Relaxed structures from a DFT study of Rh substituting for Al at the asymmetric 52.2° grain boundary (3 -4 0)/(2 -11 10) (Σ75) in CsCl-type RhAl

They can include metastable forms and reference structures, such as a clean host or a free molecule. Learned potentials proposed many of the starting structures, and made any amorphous part.

A form of the boundary (Al151Rh167), relaxed in r2SCAN:
318
Lattice="8.9356 0 -0.0008 -2.9785 14.8927 0.0099 -2.6683 2.4671 32.3302" pbc="T T T"
Rh 0 0 0
Al -1.468 12.822 0.31
Al 1.514 12.826 0.313
Al 4.491 12.821 0.31
Rh 0.034 10.723 0.58
Rh 3.005 10.721 0.577
Rh 5.987 10.73 0.566
Al -1.471 8.63 0.858
Al 1.505 8.625 0.861
Al 4.486 8.633 0.864
Rh -0.008 6.546 1.204
Rh 2.965 6.55 1.2
Rh 5.944 6.558 1.191
Al 1.463 4.461 1.511
Al 4.438 4.463 1.514
Al 7.403 4.464 1.502
Rh -0.036 2.371 1.77
Rh 2.946 2.369 1.764
Rh 5.922 2.37 1.764
Al 1.461 0.282 2.118
Al 4.466 0.291 2.141
Al 7.454 0.285 2.15
Rh 0.023 13.107 2.373
Rh 3.008 13.106 2.382
Rh 5.979 13.091 2.382
Al -1.432 11.021 2.659
Al 1.536 11.029 2.659
Al 4.499 11.026 2.655
Rh 0.039 8.905 2.921
Rh 3.005 8.914 2.922
Rh 5.997 8.927 2.9
Al -1.498 6.834 3.336
Al 4.441 6.817 3.338
Al 1.473 6.82 3.368
Rh -0.058 4.751 3.536
Rh 5.911 4.774 3.538
Rh 2.931 4.752 3.556
Al 1.417 2.632 3.847
Al 7.357 2.649 3.849
Al 4.411 2.668 3.876
Rh -0.008 0.563 4.183
Rh 2.944 0.566 4.151
Rh 5.932 0.588 4.185
Al 1.565 13.406 4.549
Al -1.455 13.419 4.554
Al 4.515 13.457 4.62
Rh 0.098 11.297 4.674
Rh 3.053 11.346 4.703
Rh 6.025 11.293 4.662
Al 4.552 9.175 4.92
Al -1.375 9.194 4.983
Al 1.562 9.201 4.968
Rh 5.945 7.089 5.34
Rh -0.017 7.12 5.419
Rh 2.955 7.095 5.401
Al 1.309 5.004 5.676
Al 7.398 5.075 5.721
Rh -0.148 2.891 5.798
Rh 2.812 2.951 5.817
Rh 5.871 3.037 5.819
Al 4.357 5.06 5.809
Al 4.266 0.779 6.251
Rh -2.833 13.52 6.638
Rh 0.108 13.469 6.57
Rh 3.086 13.817 6.677
Rh 3.168 9.45 6.827
Al -1.393 11.466 6.772
Al 4.653 11.513 6.759
Rh 6.084 9.397 6.88
Rh 0.252 9.593 6.976
Al 1.803 11.629 7.034
Al 8.049 0.884 7.307
Rh 1.741 0.788 7.371
Rh 2.402 5.207 7.747
Al 1.4 7.596 7.903
Rh 5.709 1.643 7.995
Al 7.25 3.639 8.011
Al 6.264 6.767 7.961
Al 3.327 2.606 8.103
Rh 0.758 3.196 8.145
Rh 4.935 4.554 8.228
Rh -0.372 5.833 8.185
Rh 3.873 7.324 8.476
Rh -1.339 8.652 8.917
Rh 3.931 12.169 8.891
Al 4.914 9.533 8.964
Al -0.91 13.629 8.962
Rh 2.338 10.015 9.148
Al -0.005 10.794 9.142
Rh -2.395 11.494 9.085
Rh 1.43 12.85 9.353
Al 3.196 14.654 9.404
Rh -3.259 14.254 9.464
Al 1.208 1.414 9.77
Rh 0.673 15.601 9.761
Rh 7.679 2.093 9.978
Al 5.188 2.836 10.088
Rh 2.688 3.59 10.221
Al 0.183 4.267 10.214
Rh 6.684 4.93 10.345
Al 4.155 5.65 10.351
Rh 1.668 6.316 10.441
Al -0.795 6.967 10.538
Rh 5.617 7.698 10.762
Al 3.113 8.339 10.779
Rh 0.587 9.067 11.027
Al -1.895 9.805 11.011
Rh 4.537 10.505 11.175
Al 2.075 11.231 11.227
Rh -0.433 11.904 11.349
Al -2.887 12.58 11.32
Rh 3.604 13.266 11.536
Al 1.125 13.949 11.589
Rh -1.337 14.65 11.711
Al -3.795 15.307 11.749
Rh 5.638 1.127 11.901
Al 3.152 1.829 11.959
Rh 0.678 2.542 12.127
Al 7.137 3.227 12.167
Rh 4.657 3.938 12.329
Al 2.15 4.656 12.388
Rh -0.319 5.323 12.521
Al 6.126 6.013 12.573
Rh 3.629 6.7 12.71
Al 1.15 7.387 12.753
Rh -1.358 8.082 12.928
Al 5.102 8.793 12.971
Rh 2.618 9.481 13.125
Al 0.122 10.184 13.173
Rh -2.359 10.885 13.309
Al 4.097 11.582 13.4
Rh 1.613 12.271 13.513
Al -0.865 12.972 13.584
Rh -3.327 13.654 13.698
Al 3.131 14.35 13.766
Rh 0.652 15.049 13.894
Al -1.827 15.736 13.955
Rh 7.61 1.536 14.081
Al 5.135 2.227 14.153
Rh 2.653 2.932 14.285
Al 0.168 3.62 14.368
Rh 6.624 4.317 14.487
Al 4.136 5.017 14.578
Rh 1.65 5.713 14.687
Al -0.839 6.412 14.774
Rh 5.607 7.098 14.886
Al 3.13 7.8 14.971
Rh 0.644 8.489 15.078
Al -1.839 9.187 15.164
Rh 4.618 9.883 15.28
Al 2.13 10.57 15.369
Rh -0.352 11.274 15.473
Al -2.835 11.969 15.574
Rh 3.615 12.666 15.675
Al 1.135 13.365 15.774
Rh -1.345 14.058 15.872
Al -3.825 14.752 15.966
Rh 2.633 15.444 16.067
Al 3.132 1.244 16.164
Rh 0.652 1.936 16.262
Al 7.111 2.629 16.362
Rh 4.631 3.323 16.457
Al 2.151 4.016 16.554
Rh -0.329 4.715 16.653
Al 6.121 5.412 16.755
Rh 3.638 6.106 16.855
Al 1.156 6.811 16.959
Rh -1.332 7.497 17.049
Al 5.125 8.194 17.164
Rh 2.642 8.891 17.25
Al 0.156 9.58 17.357
Rh -2.321 10.283 17.443
Al 4.125 10.969 17.554
Rh 1.636 11.668 17.642
Al -0.851 12.364 17.751
Rh -3.339 13.064 17.842
Al 3.118 13.76 17.96
Rh 0.633 14.449 18.043
Al -1.849 15.154 18.176
Rh -4.324 15.844 18.248
Al 5.113 1.645 18.373
Rh 2.634 2.332 18.434
Al 0.155 3.031 18.562
Rh 6.613 3.727 18.63
Al 4.15 4.409 18.744
Rh 1.673 5.11 18.815
Al -0.811 5.799 18.929
Rh 5.645 6.495 19.02
Al 3.164 7.197 19.155
Rh 0.667 7.899 19.203
Al -1.816 8.588 19.358
Rh 4.644 9.299 19.401
Al 2.135 9.994 19.575
Rh -0.343 10.681 19.619
Al -2.84 11.368 19.755
Rh 3.605 12.058 19.807
Al 1.136 12.725 19.94
Rh -1.371 13.443 19.999
Al -3.851 14.154 20.162
Rh 2.608 14.839 20.202
Al 0.134 15.552 20.369
Rh -2.352 16.254 20.427
Al 7.081 2.074 20.579
Rh 4.623 2.731 20.618
Al 2.16 3.431 20.739
Rh -0.318 4.115 20.793
Al 6.173 4.801 21.008
Rh 3.719 5.477 20.979
Al 1.211 6.15 21.101
Rh -1.251 6.875 21.153
Al 5.181 7.576 21.317
Rh 2.699 8.314 21.302
Al 0.173 9.042 21.55
Rh -2.331 9.683 21.566
Al 4.081 10.414 21.791
Rh 1.618 11.065 21.888
Al -0.869 11.73 21.978
Rh -3.398 12.451 21.983
Al 3.103 13.114 22.114
Rh 0.598 13.791 22.108
Al -1.903 14.545 22.24
Rh -4.393 15.288 22.35
Rh 2.613 1.78 22.567
Al 2.078 15.966 22.559
Al 0.09 2.727 22.925
Rh 6.545 3.127 22.865
Rh 1.855 4.531 22.975
Rh 5.681 5.887 23.243
Al 3.291 6.587 23.186
Rh 0.948 7.366 23.18
Al 4.196 3.752 23.367
Rh -0.645 5.212 23.437
Al -1.628 7.848 23.364
Rh 4.625 8.729 23.412
Rh -0.587 10.057 23.852
Rh 3.658 11.548 24.143
Rh -1.649 12.827 24.1
Rh 2.528 14.185 24.184
Al -0.041 14.775 24.225
Al -3.964 13.742 24.317
Rh -2.423 15.738 24.333
Al 1.886 9.785 24.426
Al -2.978 10.614 24.367
Rh 0.884 12.173 24.581
Al -4.763 16.497 25.022
Rh 1.544 16.593 24.957
Al 1.482 5.752 25.295
Rh 3.034 7.788 25.352
Rh -2.798 7.984 25.449
Rh 0.118 7.931 25.502
Al -1.367 5.868 25.569
Al 4.679 5.915 25.557
Rh 0.2 3.564 25.651
Rh 6.119 3.86 25.691
Rh 3.177 3.912 25.759
Al -0.98 16.602 26.078
Al -1.071 12.321 26.52
Rh -2.585 14.344 26.509
Rh 0.474 14.43 26.511
Rh 3.434 14.49 26.53
Al -4.112 12.306 26.607
Al 1.976 12.377 26.653
Rh 0.331 10.286 26.927
Rh 3.303 10.261 26.909
Rh -2.66 10.291 26.988
Al 4.661 8.186 27.345
Al -1.266 8.206 27.408
Al 1.724 8.18 27.36
Rh 0.233 6.035 27.626
Al -1.229 3.924 27.708
Rh -2.739 6.088 27.666
Rh 3.187 6.084 27.654
Al 1.721 3.975 27.78
Al 4.741 3.962 27.774
Rh -2.646 16.793 28.144
Rh 3.294 16.818 28.145
Rh 0.342 16.814 28.177
Al -4.071 14.731 28.48
Al -1.125 14.713 28.453
Al 1.869 14.749 28.482
Rh -2.625 12.607 28.79
Rh 0.355 12.629 28.772
Rh 3.344 12.63 28.793
Al 4.784 10.546 28.992
Al -1.155 10.564 28.99
Al 1.813 10.561 28.961
Rh -2.711 8.454 29.429
Rh 0.281 8.466 29.406
Rh 3.247 8.476 29.408
Al -1.213 6.355 29.673
Al 1.75 6.352 29.67
Al 4.718 6.36 29.669
Rh -2.693 4.29 29.946
Rh 0.278 4.275 29.947
Rh 3.263 4.274 29.955
Al -4.168 17.095 30.178
Al -1.18 17.09 30.187
Al 1.825 17.099 30.21
Rh -2.636 15.011 30.564
Rh 0.34 15.011 30.565
Rh 3.322 15.01 30.558
Al -4.117 12.917 30.827
Al -1.152 12.917 30.814
Al 1.823 12.92 30.817
Rh -2.658 10.823 31.137
Rh 0.321 10.831 31.129
Rh 3.294 10.835 31.124
Al -1.2 8.747 31.464
Al 1.781 8.756 31.467
Al 4.757 8.751 31.47
Rh 3.252 6.658 31.748
Rh -2.701 6.651 31.762
Rh 0.281 6.66 31.751
Al -1.205 4.559 32.018
Al 1.772 4.555 32.015
Al 4.754 4.559 32.018
Rh 0.306 2.489 32.324
Rh 3.29 2.466 32.325

A form of the boundary (Al151Rh167), relaxed in r2SCAN:
318
Lattice="8.9356 0 0.0087 -2.9785 14.8927 0.0008 -2.3234 2.6792 32.358" pbc="T T T"
Rh 0 0 0
Rh 2.977 0.003 0.003
Al -1.468 12.819 0.328
Al 1.521 12.821 0.325
Al 4.492 12.815 0.318
Rh 0.034 10.73 0.59
Rh 3.011 10.729 0.571
Rh 5.99 10.731 0.565
Al -1.472 8.634 0.859
Al 1.506 8.63 0.855
Al 4.489 8.635 0.859
Rh -0.012 6.55 1.209
Rh 2.956 6.548 1.192
Rh 5.945 6.56 1.184
Al 1.444 4.463 1.536
Al 4.433 4.464 1.521
Al 7.406 4.468 1.512
Rh 5.925 2.365 1.741
Rh -0.034 2.359 1.764
Rh 2.941 2.354 1.766
Al 1.471 0.278 2.116
Al 4.489 0.285 2.117
Al 7.453 0.272 2.115
Rh 0.031 13.125 2.389
Rh 3.018 13.1 2.394
Rh 5.981 13.092 2.389
Al -1.44 11.041 2.684
Al 1.542 11.036 2.674
Al 4.508 11.029 2.666
Rh 0.041 8.928 2.912
Rh 3.001 8.909 2.899
Rh 5.994 8.945 2.888
Al -1.484 6.823 3.343
Al 4.421 6.812 3.312
Al 1.447 6.798 3.38
Rh 2.919 4.737 3.543
Rh 5.909 4.775 3.534
Rh -0.083 4.742 3.583
Al 4.409 2.675 3.832
Al 7.358 2.663 3.815
Al 1.397 2.651 3.852
Rh 5.971 0.561 4.149
Rh 0.008 0.524 4.156
Rh 2.979 0.575 4.164
Al -1.441 13.41 4.583
Al 1.612 13.416 4.595
Rh 3.068 11.32 4.721
Rh 6.025 11.314 4.707
Rh 0.11 11.372 4.706
Al 4.51 13.418 4.754
Al 1.564 9.193 4.94
Al 4.534 9.196 4.903
Al -1.351 9.269 4.956
Rh 5.939 7.179 5.234
Rh 2.921 7.024 5.37
Rh -0.023 7.222 5.417
Rh 5.84 2.967 5.737
Rh -0.206 2.786 5.809
Rh 2.817 3.013 5.817
Al 4.461 5.096 5.766
Al 1.066 4.988 5.87
Rh 7.279 5.13 6.075
Al 4.452 0.847 6.204
Al 1.563 0.898 6.344
Rh 0.15 13.668 6.646
Rh -2.81 13.718 6.704
Rh 6.134 9.318 6.848
Rh 3.131 9.356 6.774
Al -1.447 11.555 6.805
Rh 3.155 13.935 6.868
Rh 0.289 9.693 6.963
Al 1.886 11.702 6.997
Rh 4.589 11.481 7.108
Al 8.094 0.951 7.536
Rh 2.587 5.249 7.696
Al 1.566 7.649 7.826
Al 6.489 6.819 7.862
Rh 5.81 1.771 8.012
Al 7.464 3.714 8.01
Al 3.483 2.677 8.064
Rh 0.987 3.074 8.116
Rh 5.138 4.631 8.181
Rh -0.129 5.944 8.283
Rh 4.061 7.412 8.463
Rh -1.189 8.765 8.93
Al 5.15 9.586 8.984
Rh 2.693 10.277 9.127
Al 0.217 10.895 9.118
Al -0.763 13.703 9.053
Rh -2.257 11.592 9.159
Al 4.174 12.374 9.231
Rh 1.695 12.998 9.334
Rh -3.161 14.324 9.577
Al 3.297 14.941 9.592
Al 1.367 1.462 9.831
Rh 0.808 15.69 9.785
Rh 7.85 2.18 9.992
Al 5.361 2.951 10.103
Rh 2.884 3.66 10.195
Al 0.403 4.334 10.165
Al 4.35 5.736 10.32
Rh 6.874 5.016 10.356
Rh 1.867 6.408 10.424
Al -0.6 7.075 10.546
Al 3.3 8.445 10.739
Rh 5.799 7.788 10.779
Rh 0.821 9.194 10.98
Al -1.692 9.895 11.03
Rh 4.742 10.604 11.213
Al 2.247 11.327 11.258
Rh -0.226 11.997 11.337
Al -2.676 12.668 11.407
Rh 3.772 13.364 11.57
Al 1.299 14.049 11.61
Rh -1.157 14.732 11.743
Al -3.616 15.421 11.813
Rh 5.826 1.236 11.949
Al 3.337 1.93 11.98
Rh 0.865 2.643 12.136
Al 7.324 3.338 12.183
Rh 4.837 4.036 12.337
Al 2.343 4.757 12.371
Rh -0.122 5.421 12.515
Al 6.318 6.108 12.577
Rh 3.817 6.799 12.706
Al 1.35 7.489 12.737
Rh -1.149 8.184 12.92
Al 5.297 8.876 12.988
Rh 2.813 9.579 13.13
Al 0.324 10.273 13.174
Rh -2.16 10.976 13.329
Al 4.285 11.672 13.435
Rh 1.801 12.369 13.533
Al -0.672 13.06 13.606
Rh -3.149 13.749 13.725
Al 3.309 14.455 13.817
Rh 0.837 15.148 13.915
Al -1.637 15.836 13.977
Rh 7.802 1.642 14.109
Al 5.317 2.339 14.184
Rh 2.839 3.036 14.295
Al 0.359 3.728 14.377
Rh 6.813 4.422 14.493
Al 4.323 5.124 14.583
Rh 1.842 5.816 14.689
Al -0.641 6.512 14.773
Rh 5.804 7.2 14.892
Al 3.319 7.899 14.979
Rh 0.836 8.588 15.087
Al -1.643 9.282 15.18
Rh 4.808 9.979 15.298
Al 2.319 10.664 15.389
Rh -0.162 11.368 15.492
Al -2.646 12.063 15.598
Rh 3.802 12.761 15.703
Al 1.322 13.459 15.799
Rh -1.156 14.15 15.889
Al -3.635 14.848 15.988
Rh 2.819 15.545 16.089
Al 3.322 1.344 16.18
Rh 0.846 2.035 16.271
Al 7.301 2.732 16.372
Rh 4.822 3.43 16.471
Al 2.344 4.121 16.561
Rh -0.137 4.819 16.657
Al 6.311 5.517 16.761
Rh 3.828 6.212 16.867
Al 1.346 6.916 16.97
Rh -1.143 7.601 17.061
Al 5.309 8.298 17.18
Rh 2.829 8.992 17.272
Al 0.346 9.681 17.381
Rh -2.138 10.38 17.468
Al 4.306 11.068 17.586
Rh 1.823 11.764 17.671
Al -0.658 12.456 17.777
Rh -3.148 13.158 17.866
Al 3.306 13.851 17.983
Rh 0.826 14.544 18.064
Al -1.651 15.241 18.176
Rh -4.136 15.938 18.25
Al 5.302 1.744 18.383
Rh 2.829 2.432 18.445
Al 0.357 3.124 18.543
Rh 6.815 3.831 18.635
Al 4.337 4.52 18.753
Rh 1.865 5.211 18.827
Al -0.62 5.908 18.924
Rh 5.826 6.604 19.031
Al 3.341 7.307 19.185
Rh 0.852 8.001 19.229
Al -1.631 8.703 19.371
Rh 4.814 9.396 19.439
Al 2.315 10.091 19.623
Rh -0.152 10.781 19.654
Al -2.653 11.472 19.783
Rh 3.787 12.159 19.845
Al 1.322 12.823 19.988
Rh -1.172 13.544 20.022
Al -3.658 14.242 20.177
Rh 2.801 14.937 20.223
Al 0.329 15.65 20.379
Rh -2.161 16.344 20.41
Al 7.281 2.159 20.546
Rh 4.822 2.848 20.616
Al 2.367 3.531 20.749
Rh -0.106 4.216 20.789
Al 6.342 4.912 20.953
Rh 3.892 5.583 21.022
Al 1.418 6.253 21.101
Rh -1.076 6.976 21.147
Al 5.357 7.685 21.329
Rh 2.845 8.385 21.379
Al 0.366 9.135 21.621
Rh -2.134 9.792 21.581
Al 4.265 10.505 21.814
Rh 1.799 11.172 21.936
Al -0.685 11.844 22.04
Rh -3.208 12.564 22.003
Al 3.263 13.246 22.195
Rh 0.782 13.92 22.165
Al -1.696 14.628 22.256
Rh -4.184 15.4 22.367
Al 2.299 16.118 22.528
Rh 2.857 1.889 22.575
Al 0.368 2.639 22.767
Rh 6.827 3.256 22.782
Rh 1.97 4.581 23.025
Al -0.509 5.206 23.129
Rh 5.922 5.988 23.2
Al 3.448 6.685 23.241
Rh 0.973 7.303 23.233
Al 4.429 3.877 23.307
Al -1.484 7.993 23.375
Rh 4.855 8.815 23.43
Rh -0.395 10.168 23.897
Rh 3.794 11.636 24.077
Rh -1.473 12.948 24.179
Rh 2.678 14.506 24.243
Al -3.798 13.865 24.35
Al 0.183 14.903 24.296
Rh -2.145 15.809 24.347
Al 2.099 9.931 24.533
Al -2.824 10.761 24.498
Rh 1.078 12.331 24.664
Al -4.429 16.629 24.823
Rh -0.923 6.099 25.251
Al 1.78 5.878 25.363
Rh 3.377 7.887 25.396
Rh 0.51 3.645 25.492
Rh -2.469 8.262 25.511
Al 5.112 6.025 25.554
Rh 0.535 8.224 25.585
Rh 3.515 3.912 25.714
Rh 6.476 3.862 25.656
Al 2.102 16.682 26.016
Al -0.787 16.733 26.156
Rh -3.614 12.45 26.284
Al 2.6 12.591 26.489
Rh 0.848 14.567 26.542
Al -0.796 12.484 26.594
Rh -2.175 14.613 26.623
Rh 3.871 14.794 26.55
Rh 3.688 10.358 26.942
Rh 0.744 10.556 26.99
Rh -2.274 10.401 27.126
Al 5.016 8.311 27.404
Al 2.102 8.387 27.419
Al -0.869 8.383 27.456
Al -0.845 4.162 27.606
Rh 0.598 6.26 27.639
Rh 3.556 6.208 27.654
Rh -2.36 6.266 27.653
Al 2.053 4.164 27.764
Al 5.106 4.169 27.777
Rh -2.305 17.019 28.211
Rh 0.687 17.005 28.195
Rh 3.657 17.056 28.204
Al -3.693 14.917 28.544
Al -0.744 14.905 28.528
Al 2.269 14.929 28.508
Rh -2.243 12.805 28.825
Rh 0.746 12.843 28.816
Rh 3.748 12.838 28.776
Al -0.756 10.768 29.048
Al 2.218 10.782 28.979
Al 5.149 10.757 29.016
Rh 3.625 8.652 29.447
Rh -2.329 8.635 29.472
Rh 0.665 8.671 29.46
Al 2.123 6.544 29.686
Al 5.105 6.539 29.676
Al -0.842 6.551 29.694
Rh -2.316 4.488 29.971
Rh 0.648 4.48 29.965
Rh 3.634 4.455 29.971
Al -3.787 17.308 30.244
Al -0.824 17.295 30.242
Al 2.194 17.302 30.244
Rh -2.26 15.215 30.618
Rh 0.724 15.226 30.594
Rh 3.7 15.22 30.596
Al -3.741 13.112 30.847
Al -0.767 13.116 30.839
Al 2.221 13.117 30.824
Rh -2.28 11.02 31.176
Rh 0.709 11.032 31.168
Rh 3.678 11.03 31.151
Al -0.824 8.945 31.501
Al 2.16 8.95 31.504
Al 5.137 8.946 31.5
Rh -2.325 6.849 31.795
Rh 3.631 6.85 31.769
Rh 0.654 6.851 31.789
Al -0.826 4.765 32.042
Al 2.144 4.759 32.034
Al 5.134 4.761 32.032
Rh 3.667 2.684 32.356
